Relaxed structures: Immm Li2PdO2(011) on P41212 MgAs4(101)

6 cells of Li2PdO2(011) on 1 of MgAs4(101), with [1-11] along [010]; the film is strained by +4.5% and −2.5% in the plane and −1.5% along its normal. The learned potential PET-MAD placed the film on the substrate, for up to three pairs of terminations. DFT then relaxed up to 6 Å on each side of the interface, with the rest of the substrate held and the rest of the film rigid, and the same atoms of each slab alone.

The interface (As80Li84Mg20O84Pd42), relaxed in r2SCAN+rVV10:
310
Lattice="5.4005 0 0 0 16.7407 0 0 0 64" pbc="T T F"
As 2.727 11.037 6.853
Mg 4.22 9.069 7.575
As 1.197 9.936 8.312
Mg 3.658 12.963 8.418
As 3.239 6.933 8.75
As 4.88 15.348 8.722
As 3.118 0.174 9.343
As 5.343 11.444 9.737
As 5.087 6.097 10.118
As 2.398 8.735 10.15
As 1.705 12.967 10.247
As 4.491 1.956 10.282
As 2.69 3.366 10.663
As 0.285 14.821 10.942
As 0.562 7.895 11.496
As 2.109 16.323 11.502
Mg 4.353 10.053 11.798
As 3.65 5.179 11.932
Mg 1.023 1.908 12.3
As 2.854 12.335 12.266
Mg 3.733 14.776 13.048
As 0.124 4.321 13.2
As 0.946 11.466 13.43
Mg 1.634 6.549 13.598
As 4.862 0.358 13.851
As 3.238 8.728 13.851
As 3.061 1.871 14.465
As 5.277 13.215 14.737
As 2.34 10.503 15.23
As 1.754 14.674 15.189
As 4.455 3.734 15.303
As 5.04 7.905 15.261
As 2.577 5.192 15.755
As 0.361 16.536 16.027
As 2.162 1.309 16.641
As 0.538 9.679 16.641
Mg 4.334 11.858 16.894
As 3.646 6.942 17.062
As 2.824 14.087 17.292
Mg 1.066 3.671 17.432
Mg 3.766 16.479 18.172
As 0.124 6.063 18.311
As 0.946 13.208 18.541
Mg 1.634 8.292 18.709
As 4.862 2.1 18.963
As 3.238 10.47 18.963
As 3.061 3.614 19.577
As 5.277 14.957 19.848
As 2.34 12.245 20.342
As 1.754 16.416 20.301
As 4.455 5.476 20.415
As 5.04 9.647 20.373
As 2.577 6.935 20.867
As 0.361 1.537 21.139
As 2.162 3.051 21.753
As 0.538 11.422 21.753
Mg 4.334 13.6 22.006
As 3.646 8.684 22.174
As 2.824 15.829 22.404
Mg 1.066 5.413 22.543
Mg 3.766 1.48 23.284
As 0.124 7.805 23.423
As 0.946 14.95 23.653
Mg 1.634 10.034 23.821
As 4.862 3.843 24.074
As 3.238 12.213 24.075
As 3.061 5.356 24.689
As 5.277 16.699 24.96
As 1.754 1.417 25.413
As 4.455 7.218 25.526
As 5.04 11.389 25.485
As 2.34 13.987 25.454
As 2.577 8.677 25.979
As 0.361 3.28 26.25
As 2.162 4.793 26.864
As 0.538 13.164 26.864
Mg 4.334 15.342 27.118
As 3.646 10.426 27.286
As 2.838 0.83 27.512
Mg 1.041 7.103 27.669
Mg 3.738 3.231 28.392
As 0.157 9.522 28.436
As 0.965 16.709 28.788
Mg 1.636 11.828 28.895
As 3.197 14.041 29.197
As 4.864 5.5 29.328
As 3.022 6.995 29.881
As 5.359 1.733 30.149
As 1.752 3.138 30.504
As 4.471 8.884 30.485
As 5.079 13.228 30.493
As 2.342 15.817 30.628
As 2.643 10.372 30.9
As 0.415 4.91 31.529
As 0.432 15.014 31.962
As 2.286 6.39 32.151
As 3.82 12.011 32.207
Mg 1.107 8.758 32.263
As 0.254 10.983 33.307
Mg 1.607 13.152 33.416
Li 1.907 1.167 34.898
Li 0.977 3.946 34.896
Li 0.061 6.696 34.935
Li 4.586 9.509 35.046
Li 3.904 12.164 34.993
Li 2.944 15.228 34.997
O 2.258 13.411 35.268
O 0.388 2.228 35.431
O 4.869 5.013 35.477
O 3.967 7.809 35.485
O 1.336 16.181 35.452
O 3.085 10.596 35.622
Pd 4.982 0.44 35.882
Pd 4.045 3.22 35.867
Pd 3.128 6.007 35.878
Pd 2.233 8.797 35.924
Pd 0.488 14.4 35.885
Pd 1.374 11.602 35.974
O 3.227 1.414 36.311
O 2.298 4.21 36.313
O 1.38 7.003 36.318
O 5.052 12.634 36.414
O 4.187 15.377 36.392
O 0.537 9.828 36.469
Li 1.553 2.52 36.932
Li 0.657 5.277 36.948
Li 3.38 13.656 36.925
Li 5.159 8.042 36.981
Li 4.297 10.859 37.043
Li 2.442 16.512 36.977
Li 3.599 1.569 38.24
Li 2.697 4.341 38.234
Li 1.796 7.112 38.243
Li 0.881 9.894 38.32
Li 5.372 12.719 38.301
Li 4.472 15.509 38.285
O 1.896 2.6 38.825
O 0.996 5.391 38.834
O 3.687 13.763 38.831
O 2.797 16.555 38.839
O 0.094 8.177 38.856
O 4.597 10.979 38.883
Pd 1.072 0.814 39.317
Pd 0.174 3.602 39.316
Pd 4.674 6.388 39.327
Pd 3.773 9.179 39.335
Pd 2.868 11.973 39.322
Pd 1.968 14.763 39.312
O 4.75 1.81 39.793
O 3.85 4.6 39.793
O 2.95 7.39 39.793
O 2.05 10.181 39.793
O 1.15 12.971 39.793
O 0.25 15.761 39.793
Li 3.944 0.084 40.343
Li 3.044 2.874 40.343
Li 2.144 5.664 40.343
Li 1.244 8.454 40.343
Li 0.344 11.244 40.343
Li 4.844 14.034 40.343
Li 5.013 1.928 41.688
Li 4.113 4.718 41.688
Li 3.213 7.508 41.688
Li 2.313 10.298 41.688
Li 1.413 13.088 41.688
Li 0.513 15.878 41.688
O 4.212 0.197 42.239
O 3.312 2.987 42.239
O 2.412 5.777 42.239
O 1.512 8.568 42.239
O 0.611 11.358 42.239
O 5.112 14.148 42.239
Pd 2.487 1.203 42.72
Pd 1.587 3.994 42.72
Pd 0.687 6.784 42.72
Pd 5.187 9.574 42.72
Pd 4.287 12.364 42.72
Pd 3.387 15.154 42.72
O 0.759 2.207 43.199
O 5.26 4.997 43.199
O 4.36 7.788 43.199
O 3.46 10.578 43.199
O 2.56 13.368 43.199
O 1.659 16.158 43.199
Li 5.354 0.481 43.748
Li 4.454 3.271 43.748
Li 3.554 6.061 43.748
Li 2.654 8.851 43.748
Li 1.754 11.642 43.748
Li 0.854 14.432 43.748
Li 1.023 2.325 45.093
Li 0.123 5.115 45.093
Li 4.623 7.905 45.093
Li 3.723 10.695 45.093
Li 2.823 13.485 45.093
Li 1.923 16.276 45.093
O 0.221 0.595 45.644
O 4.721 3.385 45.644
O 3.821 6.175 45.644
O 2.921 8.965 45.644
O 2.021 11.755 45.644
O 1.121 14.545 45.644
Pd 3.897 1.601 46.126
Pd 2.996 4.391 46.126
Pd 2.096 7.181 46.126
Pd 1.196 9.971 46.126
Pd 0.296 12.761 46.126
Pd 4.797 15.551 46.126
O 2.169 2.605 46.605
O 1.269 5.395 46.605
O 0.369 8.185 46.605
O 4.869 10.975 46.605
O 3.969 13.765 46.605
O 3.069 16.555 46.605
Li 1.363 0.878 47.154
Li 0.463 3.668 47.154
Li 4.964 6.458 47.154
Li 4.064 9.249 47.154
Li 3.164 12.039 47.154
Li 2.264 14.829 47.154
Li 2.433 2.722 48.499
Li 1.532 5.512 48.499
Li 0.632 8.303 48.499
Li 5.133 11.093 48.499
Li 4.233 13.883 48.499
Li 3.333 16.673 48.499
O 1.631 0.992 49.05
O 0.731 3.782 49.05
O 5.231 6.572 49.05
O 4.331 9.362 49.05
O 3.431 12.152 49.05
O 2.531 14.942 49.05
Pd 5.306 1.998 49.531
Pd 4.406 4.788 49.531
Pd 3.506 7.578 49.531
Pd 2.606 10.368 49.531
Pd 1.706 13.159 49.531
Pd 0.806 15.949 49.531
O 4.479 0.212 50.01
O 3.579 3.002 50.01
O 2.679 5.792 50.01
O 1.779 8.582 50.01
O 0.879 11.372 50.01
O 5.379 14.162 50.01
Li 2.773 1.276 50.56
Li 1.873 4.066 50.56
Li 0.973 6.856 50.56
Li 0.073 9.646 50.56
Li 4.573 12.436 50.56
Li 3.673 15.226 50.56
Li 4.742 0.329 51.905
Li 3.842 3.119 51.905
Li 2.942 5.91 51.905
Li 2.042 8.7 51.905
Li 1.142 11.49 51.905
Li 0.242 14.28 51.905
O 3.041 1.389 52.456
O 2.141 4.179 52.456
O 1.24 6.969 52.456
O 0.34 9.759 52.456
O 4.841 12.55 52.456
O 3.941 15.34 52.456
Pd 1.317 2.391 52.907
Pd 0.417 5.181 52.907
Pd 4.918 7.971 52.907
Pd 4.018 10.761 52.907
Pd 3.118 13.551 52.907
Pd 2.217 16.341 52.907
O 0.492 0.602 53.374
O 4.993 3.392 53.374
O 4.093 6.182 53.374
O 3.193 8.972 53.374
O 2.292 11.762 53.374
O 1.392 14.552 53.374
Li 4.217 1.659 53.964
Li 3.316 4.449 53.964
Li 2.417 7.239 53.964
Li 1.516 10.03 53.964
Li 0.616 12.82 53.964
Li 5.117 15.61 53.964
Li 0.864 0.708 55.227
Li 5.364 3.498 55.227
Li 4.464 6.288 55.227
Li 3.564 9.078 55.227
Li 2.664 11.868 55.227
Li 1.764 14.658 55.227
O 4.612 1.787 55.866
O 3.712 4.577 55.866
O 2.812 7.367 55.866
O 1.912 10.158 55.866
O 1.012 12.948 55.866
O 0.111 15.738 55.866
Pd 3.779 0 56.309
Pd 2.879 2.79 56.309
Pd 1.979 5.58 56.309
Pd 1.079 8.37 56.309
Pd 0.179 11.161 56.309
Pd 4.679 13.951 56.309
O 2.03 0.996 56.733
O 1.13 3.786 56.733
O 0.23 6.576 56.733
O 4.731 9.367 56.733
O 3.831 12.157 56.733
O 2.931 14.947 56.733
Li 0.536 2.083 57.204
Li 5.037 4.873 57.204
Li 4.136 7.663 57.204
Li 3.236 10.453 57.204
Li 2.336 13.243 57.204
Li 1.436 16.033 57.204
